Relaxed structures from a DFT study of gaseous SiHF2; name: difluorosilyl radical

They can include metastable forms and fragments. An ion may have rearranged or come apart. Learned potentials proposed many of the starting structures.

The neutral form of SiHF2 (2 F, 1 H and 1 Si atoms, doublet), relaxed in ωB97X-D3(BJ):
4
pbc="F F F"
Si 0.196 -0.059 0.377
H 0.03 -1.393 -0.268
F -1.257 0.59 0.52
F 1.03 0.862 -0.629

The cation of SiHF2 (2 F, 1 H and 1 Si atoms, charge +1, singlet), relaxed in ωB97X-D3(BJ):
4
pbc="F F F"
Si 0.002 -0.031 -0.003
H 0.096 -1.479 -0.138
F -1.268 0.632 0.533
F 1.17 0.877 -0.393

The anion of SiHF2 (2 F, 1 H and 1 Si atoms, charge -1, singlet), relaxed in ωB97X-D3(BJ):
4
pbc="F F F"
Si 0.268 -0.065 0.566
H 0.028 -1.33 -0.322
F -1.297 0.545 0.404
F 1.001 0.85 -0.648
